Relaxed structures: Al0.75Ga0.25As/In0.1875Ga0.8125As on GaAs(001)

Each layer is strained to the substrate's lattice, and an alloy is one quasirandom cell.

A superlattice of the two layers (Al19As48Ga25In4), relaxed in r2SCAN:
96
Lattice="7.9917 0 0 0 7.9917 0 0 0 34.451" pbc="T T T"
Al 0 0 0.659
Al 3.996 0 0.662
Al 0 3.996 0.666
Ga 3.996 3.996 0.697
As 1.998 -0.001 2.083
As 5.993 0 2.083
As 1.988 3.996 2.102
As 6.003 3.996 2.102
Al 1.996 1.994 3.511
Al 5.995 1.994 3.512
Al 1.996 5.997 3.513
Al 5.995 5.997 3.512
As 0 1.997 4.93
As 3.996 1.997 4.927
As 3.996 5.995 4.929
As 7.99 5.995 4.932
Al 0.001 0.002 6.348
Al 0.001 3.994 6.348
Ga 3.997 0.001 6.355
Ga 3.996 3.995 6.355
As 1.994 0 7.771
As 1.994 3.997 7.775
As 5.998 4 7.774
As 5.999 7.988 7.77
Al 1.998 1.996 9.187
Ga 5.993 1.996 9.19
Al 1.998 5.996 9.191
Al 5.992 5.996 9.196
As 0.003 1.995 10.615
As 3.993 1.984 10.607
As 0 5.997 10.615
As 3.995 6.009 10.607
Al 7.99 0 12.043
Ga 3.997 3.995 12.001
Al 7.99 3.996 12.029
Al 3.998 0 12.051
As 2.013 3.995 13.432
As 5.978 3.996 13.434
As 1.995 0.002 13.472
As 5.997 0 13.474
Al 2.011 2.017 14.873
Al 5.98 2.017 14.873
Al 2.011 5.975 14.871
Al 5.98 5.975 14.873
As 3.996 1.998 16.311
As 0 2.095 16.252
As 0 5.897 16.252
As 3.995 5.993 16.31
Ga 3.996 0 17.737
Ga 3.996 3.996 17.736
In 0 0 17.778
Ga 0 3.996 17.78
As 2.026 3.996 19.187
As 5.966 3.996 19.187
As 2.115 0 19.266
As 5.876 0 19.266
Ga 2.057 2.014 20.64
Ga 5.935 2.014 20.64
Ga 2.057 5.978 20.64
Ga 5.935 5.978 20.64
As 0 1.999 21.941
As 0 5.993 21.941
As 3.996 2.01 22.156
As 3.996 5.981 22.156
In 0 0 23.575
Ga 3.996 0 23.593
In 0 3.996 23.578
Ga 3.996 3.996 23.59
As 2.088 0 25.119
As 5.904 0 25.119
As 2.102 3.996 25.1
As 5.89 3.996 25.1
Ga 2.053 2.01 26.521
Ga 5.939 2.01 26.521
Ga 2.053 5.981 26.521
Ga 5.939 5.981 26.521
As 0 2.084 27.85
As 0 5.908 27.85
As 3.996 1.995 28.015
As 3.996 5.997 28.015
In 0 0 29.382
Ga 3.996 0 29.44
Ga 0 3.996 29.365
Ga 3.996 3.996 29.426
As 1.984 3.996 30.825
As 6.008 3.996 30.825
As 2.076 0 30.923
As 5.916 0 30.923
Ga 2.007 2.022 32.285
Ga 5.984 2.022 32.285
Ga 2.007 5.97 32.285
Ga 5.984 5.97 32.285
As 0 2.002 33.697
As 3.996 2.019 33.717
As 0 5.989 33.697
As 3.996 5.973 33.717
